Relaxed surfaces of FeRuGe3 (P-4c2)

Miller indices refer to the conventional cell with roughly a = 5.7 Å, c = 9.1 Å. A slab's termination, or an adsorbate's site, needn't be the most stable one. Unless it was free, the lattice is the bulk crystal's, which may come from another functional.

A (102) slab (24 Fe, 72 Ge and 24 Ru atoms), relaxed in r2SCAN with the first 52 atoms held:
120
Lattice="11.2849 0 0 0 14.5088 0 0 0 24.8025" pbc="T T F"
Ge 1.238 4.72 10.25
Ge 6.881 4.72 10.25
Ge 4.404 11.974 10.25
Ge 10.047 11.974 10.25
Ge 1.967 1.788 10.5
Ge 7.609 1.788 10.5
Ge 3.676 9.042 10.5
Ge 9.318 9.042 10.5
Ge 4.671 6.409 10.756
Ge 10.314 6.409 10.756
Ge 0.971 13.663 10.756
Ge 6.614 13.663 10.756
Ge 4.404 3.391 11.324
Ge 10.047 3.391 11.324
Ge 1.238 10.645 11.324
Ge 6.881 10.645 11.324
Fe 0 1.343 11.919
Fe 5.642 1.343 11.919
Fe 2.821 4.97 11.919
Fe 8.464 4.97 11.919
Fe 0 8.597 11.919
Fe 5.642 8.597 11.919
Fe 2.821 12.224 11.919
Fe 8.464 12.224 11.919
Ge 1.967 7.116 12.056
Ge 7.609 7.116 12.056
Ge 3.676 14.37 12.056
Ge 9.318 14.37 12.056
Ru 2.821 2.055 12.8
Ru 8.464 2.055 12.8
Ru 0 5.691 12.811
Ru 5.642 5.691 12.811
Ru 2.821 9.309 12.8
Ru 8.464 9.309 12.8
Ru 0 12.945 12.811
Ru 5.642 12.945 12.811
Ge 0.971 3.531 13.082
Ge 6.614 3.531 13.082
Ge 4.671 10.786 13.082
Ge 10.314 10.786 13.082
Ge 1.238 0.331 13.796
Ge 6.881 0.331 13.796
Ge 4.404 7.585 13.796
Ge 10.047 7.585 13.796
Ge 3.676 4.653 14.046
Ge 9.318 4.653 14.046
Ge 1.967 11.908 14.046
Ge 7.609 11.908 14.046
Ge 4.671 2.02 14.303
Ge 10.314 2.02 14.303
Ge 0.971 9.274 14.303
Ge 6.614 9.274 14.303
Ge 1.419 4.038 7.445
Ge 7.061 4.038 7.445
Ge 4.223 11.293 7.445
Ge 9.866 11.293 7.445
Ge 1.174 0.488 7.704
Ge 6.816 0.488 7.704
Ge 4.469 7.743 7.704
Ge 10.111 7.743 7.704
Fe 2.746 2.105 8.322
Fe 8.389 2.105 8.322
Fe 2.896 9.36 8.322
Fe 8.539 9.36 8.322
Ge 3.752 4.237 8.532
Ge 9.394 4.237 8.532
Fe 0.01 5.802 8.482
Fe 5.652 5.802 8.482
Ge 1.891 11.491 8.532
Ge 7.533 11.491 8.532
Fe 5.633 13.057 8.482
Fe 11.275 13.057 8.482
Ru 0.008 2.871 9.231
Ru 5.651 2.871 9.231
Ru 2.868 6.425 9.24
Ru 8.511 6.425 9.24
Ru 5.634 10.126 9.231
Ru 11.276 10.126 9.231
Ru 2.774 13.679 9.24
Ru 8.416 13.679 9.24
Ge 4.649 0.69 9.293
Ge 10.291 0.69 9.293
Ge 0.993 7.944 9.293
Ge 6.636 7.944 9.293
Ge 1.278 6.245 14.854
Ge 6.921 6.245 14.854
Ge 4.364 13.5 14.854
Ge 10.007 13.5 14.854
Fe 5.631 4.178 15.432
Fe 11.273 4.178 15.432
Fe 0.012 11.433 15.432
Fe 5.654 11.433 15.432
Fe 2.761 0.622 15.598
Fe 8.404 0.622 15.598
Fe 2.881 7.876 15.598
Fe 8.524 7.876 15.598
Ge 1.847 2.751 15.928
Ge 7.49 2.751 15.928
Ge 3.795 10.006 15.928
Ge 9.438 10.006 15.928
Ru 2.82 4.958 16.319
Ru 8.463 4.958 16.319
Ru 2.822 12.212 16.319
Ru 8.464 12.212 16.319
Ru 5.543 1.296 16.358
Ru 11.185 1.296 16.358
Ru 0.1 8.55 16.358
Ru 5.742 8.55 16.358
Ge 4.667 6.403 16.545
Ge 10.31 6.403 16.545
Ge 0.975 13.657 16.545
Ge 6.618 13.657 16.545
Ge 4.175 3.084 17.239
Ge 9.818 3.084 17.239
Ge 1.467 10.338 17.239
Ge 7.109 10.338 17.239
Ge 1.52 6.749 17.5
Ge 7.162 6.749 17.5
Ge 4.123 14.004 17.5
Ge 9.765 14.004 17.5

A (112) slab (16 Fe, 48 Ge and 16 Ru atoms), relaxed in r2SCAN:
80
Lattice="7.9797 0 0 0 12.1174 0 0 0 26.4303" pbc="T T F"
Ge 1.808 10.772 7.298
Fe 3.89 9.561 7.548
Ge 4.143 12.019 7.705
Ge 0.16 7.991 7.808
Ru 1.998 1.031 8.082
Ge 3.443 7.218 8.138
Ru 5.847 7.326 8.061
Ge 6.138 9.806 8.252
Ge 1.69 4.753 8.437
Ge 3.674 2.709 8.528
Ge 6.728 5.159 8.48
Fe 4.137 5.035 8.614
Fe 0.038 11.152 8.804
Ge 6.214 0.613 9.144
Ge 0.407 2.519 9.238
Ru 1.925 8.873 9.184
Ru 5.964 3.084 9.499
Ge 3.826 10.321 9.944
Fe 3.991 0.811 10.242
Fe 0.006 6.97 10.244
Ge 1.711 12.068 10.177
Ge 5.64 7.821 10.357
Ge 0.1 9.47 10.753
Ru 1.974 4.754 10.938
Ge 4.497 5.006 10.949
Ru 6.009 10.751 10.934
Ge 2.318 7.16 10.997
Ge 7.434 4.768 11.099
Ge 2.577 2.53 11.51
Fe 0.012 2.507 11.682
Ge 5.266 2.499 11.664
Fe 3.965 8.619 11.726
Ge 7.421 0.267 12.147
Ru 5.96 6.398 12.392
Ge 4.581 12.099 12.473
Ru 2.014 0.411 12.562
Ge 2.394 10.084 12.595
Ge 0.001 7.661 12.757
Ge 5.703 9.327 13.09
Fe 4.01 4.267 13.235
Fe 0.02 10.261 13.195
Ge 1.714 5.201 13.34
Ge 3.991 6.867 13.673
Ge 6.383 4.444 13.836
Ru 6.004 2 13.869
Ge 0.591 2.429 13.957
Ru 1.97 8.129 14.038
Ge 3.432 2.143 14.285
Fe 7.955 5.908 14.705
Fe 4.002 12.021 14.748
Ge 1.275 12.029 14.766
Ge 6.565 11.998 14.922
Ge 3.444 9.759 15.332
Ge 6.309 7.368 15.434
Ru 2.02 3.776 15.496
Ge 0.508 9.522 15.481
Ru 5.964 9.773 15.492
Ge 4.089 5.058 15.677
Ge 1.65 6.707 16.074
Fe 0.001 1.599 16.189
Fe 3.996 7.558 16.186
Ge 5.702 2.462 16.253
Ge 7.817 4.208 16.487
Ru 1.973 11.444 16.931
Ru 5.915 5.654 17.246
Ge 4.394 12.013 17.193
Ge 2.222 1.798 17.288
Fe 4.027 3.375 17.626
Fe 0.146 9.493 17.816
Ge 7.664 11.819 17.902
Ge 2.738 9.371 17.952
Ge 5.679 9.779 17.993
Ge 2.148 4.723 18.179
Ru 5.987 1.38 18.348
Ge 7.433 7.31 18.293
Ru 1.858 7.203 18.369
Ge 4.15 6.537 18.622
Ge 0.153 2.509 18.726
Fe 7.88 4.967 18.882
Ge 5.797 3.757 19.133

A (102) slab (24 Fe, 72 Ge and 24 Ru atoms), relaxed in r2SCAN with the first 52 atoms held:
120
Lattice="11.2849 0 0 0 14.5088 0 0 0 25.0591" pbc="T T F"
Ge 1.238 0.331 10.507
Ge 6.881 0.331 10.507
Ge 4.404 7.585 10.507
Ge 10.047 7.585 10.507
Ge 3.676 4.653 10.756
Ge 9.318 4.653 10.756
Ge 1.967 11.908 10.756
Ge 7.609 11.908 10.756
Ge 4.671 2.02 11.013
Ge 10.314 2.02 11.013
Ge 0.971 9.274 11.013
Ge 6.614 9.274 11.013
Ge 1.238 6.256 11.581
Ge 6.881 6.256 11.581
Ge 4.404 13.511 11.581
Ge 10.047 13.511 11.581
Fe 2.821 0.581 12.176
Fe 8.464 0.581 12.176
Fe 0 4.208 12.176
Fe 5.642 4.208 12.176
Fe 2.821 7.836 12.176
Fe 8.464 7.836 12.176
Fe 0 11.463 12.176
Fe 5.642 11.463 12.176
Ge 1.967 2.727 12.313
Ge 7.609 2.727 12.313
Ge 3.676 9.982 12.313
Ge 9.318 9.982 12.313
Ru 0 1.302 13.068
Ru 5.642 1.302 13.068
Ru 2.821 4.92 13.057
Ru 8.464 4.92 13.057
Ru 0 8.557 13.068
Ru 5.642 8.557 13.068
Ru 2.821 12.175 13.057
Ru 8.464 12.175 13.057
Ge 4.671 6.397 13.338
Ge 10.314 6.397 13.338
Ge 0.971 13.651 13.338
Ge 6.614 13.651 13.338
Ge 4.404 3.197 14.053
Ge 10.047 3.197 14.053
Ge 1.238 10.451 14.053
Ge 6.881 10.451 14.053
Ge 3.676 0.265 14.303
Ge 9.318 0.265 14.303
Ge 1.967 7.519 14.303
Ge 7.609 7.519 14.303
Ge 0.971 4.886 14.559
Ge 6.614 4.886 14.559
Ge 4.671 12.14 14.559
Ge 10.314 12.14 14.559
Ge 1.603 3.102 7.412
Ge 9.679 10.356 7.412
Ge 9.854 6.88 7.642
Ge 1.431 14.133 7.641
Ge 4.187 6.901 7.723
Ge 7.097 14.155 7.723
Ge 4.598 3.455 7.982
Ge 10.169 3.479 8.027
Ge 1.115 10.736 8.029
Ge 6.687 10.709 7.983
Fe 2.839 4.925 8.553
Fe 8.494 4.987 8.585
Fe 2.792 12.241 8.585
Fe 8.442 12.178 8.554
Fe 5.691 1.431 8.713
Fe 0.08 1.486 8.707
Fe 5.594 8.685 8.713
Fe 11.204 8.742 8.707
Ge 1.841 7.109 8.782
Ge 7.501 7.125 8.777
Ge 3.784 14.38 8.777
Ge 9.442 14.36 8.782
Ru 2.838 2.047 9.471
Ru 8.544 2.028 9.455
Ru 5.615 5.727 9.481
Ru 11.256 5.726 9.465
Ru 2.741 9.284 9.455
Ru 8.447 9.3 9.471
Ru 0.031 12.981 9.466
Ru 5.668 12.981 9.481
Ge 6.671 3.556 9.664
Ge 4.614 10.81 9.665
Ge 0.991 3.595 9.917
Ge 10.292 10.851 9.917
Ge 1.29 1.834 15.089
Ge 9.996 9.088 15.089
Ge 6.737 1.916 15.359
Ge 4.548 9.17 15.359
Fe 5.669 6.992 15.628
Fe 5.616 14.247 15.628
Fe 0.001 7.038 15.685
Fe 11.284 14.292 15.685
Fe 2.829 3.475 15.808
Fe 8.486 3.511 15.836
Fe 8.456 10.729 15.808
Fe 2.799 10.765 15.836
Ge 3.784 5.6 16.098
Ge 7.501 12.854 16.099
Ge 9.467 5.605 16.201
Ge 1.818 12.859 16.201
Ru 8.469 0.541 16.51
Ru 5.612 4.081 16.512
Ru 2.815 7.796 16.51
Ru 5.673 11.336 16.512
Ru 2.847 0.543 16.589
Ru 0.128 4.151 16.638
Ru 8.438 7.797 16.589
Ru 11.156 11.406 16.638
Ge 10.184 2.081 16.878
Ge 1.101 9.335 16.878
Ge 4.631 2.01 17.026
Ge 6.654 9.264 17.026
Ge 7.141 5.746 17.341
Ge 4.144 13 17.341
Ge 1.493 5.951 17.449
Ge 9.792 13.206 17.449
Ge 1.44 2.266 17.678
Ge 9.844 9.521 17.678

A (110) slab (16 Fe, 48 Ge and 16 Ru atoms, net moment 0.6 μB), relaxed in r2SCAN with the first 37 atoms held:
80
Lattice="7.9797 0 0 0 9.119 0 0 0 29.5209" pbc="T T F"
Ge 3.474 5.384 11.55
Ge 4.505 8.295 11.55
Ru 5.985 1.133 11.821
Ru 1.995 3.427 11.821
Ru 5.985 5.692 11.821
Ru 1.995 7.986 11.821
Ge 0.515 5.384 12.092
Ge 7.464 8.295 12.092
Ge 3.99 2.28 12.442
Ge 1.724 0.824 13.3
Ge 6.256 3.735 13.3
Fe 3.99 0 13.816
Fe 0 2.28 13.816
Fe 3.99 4.56 13.816
Fe 0 6.839 13.816
Ge 2.616 6.839 13.816
Ge 5.364 6.839 13.816
Ge 6.256 0.824 14.331
Ge 1.724 3.735 14.331
Ge 3.99 2.28 15.19
Ge 7.464 5.384 15.539
Ge 0.515 8.295 15.539
Ru 1.995 1.133 15.811
Ru 5.985 3.427 15.811
Ru 1.995 5.692 15.811
Ru 5.985 7.986 15.811
Ge 4.505 5.384 16.082
Ge 3.474 8.295 16.082
Ge 0 2.28 16.432
Ge 5.713 0.824 17.29
Ge 2.266 3.735 17.29
Fe 0 0 17.806
Fe 3.99 2.28 17.806
Fe 0 4.56 17.806
Ge 1.374 6.839 17.806
Fe 3.99 6.839 17.806
Ge 6.606 6.839 17.806
Ge 3.99 2.28 7.329
Ge 7.729 5.261 7.429
Ge 0.251 8.417 7.429
Ge 4.594 5.63 7.515
Ge 3.386 8.049 7.515
Ru 2.027 1.011 7.921
Ru 5.952 3.548 7.921
Ru 2.139 5.85 7.934
Ru 5.841 7.829 7.934
Ge 0 2.28 8.104
Ge 5.703 0.789 9.208
Ge 2.277 3.77 9.208
Fe 3.99 6.839 9.741
Fe 3.99 2.28 9.831
Fe 0.027 4.6 9.818
Ge 6.673 6.751 9.797
Ge 1.306 6.928 9.797
Fe 7.952 9.078 9.818
Ge 2.229 0.809 10.309
Ge 5.751 3.751 10.309
Ge 0 2.28 11.091
Ge 2.251 0.876 18.412
Ge 5.729 3.684 18.412
Ge 0 2.28 19.108
Ge 3.507 5.342 19.46
Ge 4.473 8.337 19.46
Ru 5.942 1.224 19.778
Ru 2.038 3.336 19.778
Ru 5.992 5.692 19.872
Ru 1.988 7.986 19.872
Ge 0.483 5.228 20.073
Ge 7.496 8.451 20.073
Ge 3.99 2.28 20.852
Ge 1.817 0.897 21.374
Ge 6.163 3.662 21.374
Fe 0 2.28 21.7
Fe 3.956 4.635 21.702
Fe 0 6.839 21.73
Fe 4.024 9.044 21.702
Ge 2.431 6.514 21.83
Ge 5.549 7.165 21.83
Ge 6.203 0.764 22.33
Ge 1.776 3.795 22.33

A (001) slab (16 Fe, 48 Ge and 16 Ru atoms), relaxed in r2SCAN with the first 46 atoms held:
80
Lattice="7.9797 0 0 0 7.9797 0 0 0 32.658" pbc="T T F"
Ge 1.374 0 11.77
Fe 3.99 0 11.77
Ge 6.606 0 11.77
Fe 0 3.99 11.77
Ge 2.616 3.99 11.77
Ge 5.364 3.99 11.77
Ru 1.995 1.995 12.917
Ru 5.985 5.985 12.917
Ge 4.505 1.724 13.225
Ge 7.464 2.266 13.225
Ge 0.515 5.713 13.225
Ge 3.474 6.256 13.225
Fe 0 0 14.049
Fe 3.99 3.99 14.049
Ge 2.266 0.515 14.874
Ge 1.724 3.474 14.874
Ge 6.256 4.505 14.874
Ge 5.713 7.464 14.874
Ru 5.985 1.995 15.182
Ru 1.995 5.985 15.182
Fe 3.99 0 16.329
Ge 0 1.374 16.329
Ge 3.99 2.616 16.329
Fe 0 3.99 16.329
Ge 3.99 5.364 16.329
Ge 0 6.606 16.329
Ru 1.995 1.995 17.476
Ru 5.985 5.985 17.476
Ge 5.713 0.515 17.784
Ge 6.256 3.474 17.784
Ge 1.724 4.505 17.784
Ge 2.266 7.464 17.784
Fe 0 0 18.609
Fe 3.99 3.99 18.609
Ge 3.474 1.724 19.433
Ge 0.515 2.266 19.433
Ge 7.464 5.713 19.433
Ge 4.505 6.256 19.433
Ru 5.985 1.995 19.741
Ru 1.995 5.985 19.741
Ge 1.374 0 20.889
Fe 3.99 0 20.889
Ge 6.606 0 20.889
Fe 0 3.99 20.889
Ge 2.616 3.99 20.889
Ge 5.364 3.99 20.889
Fe 3.99 0 7.459
Ge 4.378 2.403 7.552
Ge 3.602 5.576 7.552
Ge 6.1 0.53 8.426
Ru 2.166 1.875 8.413
Ru 5.814 6.105 8.413
Ge 1.88 7.45 8.426
Ge 6.292 3.7 8.584
Ge 1.688 4.28 8.584
Fe 3.99 3.99 9.617
Fe 0 0 9.711
Ge 3.562 1.628 10.27
Ge 0.573 2.277 10.279
Ge 7.407 5.703 10.279
Ge 4.418 6.352 10.27
Ru 6.034 2.035 10.51
Ru 1.945 5.944 10.51
Ru 2.044 1.955 22.148
Ru 5.936 6.025 22.148
Ge 4.563 1.714 22.379
Ge 7.551 2.362 22.387
Ge 0.429 5.618 22.387
Ge 3.417 6.266 22.379
Fe 3.99 3.99 22.947
Fe 0 0 23.041
Ge 2.303 0.29 24.072
Ge 5.676 7.69 24.072
Ru 6.156 2.114 24.245
Ge 2.111 3.461 24.233
Ge 5.868 4.518 24.233
Ru 1.824 5.866 24.245
Ge 0.39 1.588 25.104
Ge 7.59 6.392 25.104
Fe 0 3.99 25.198
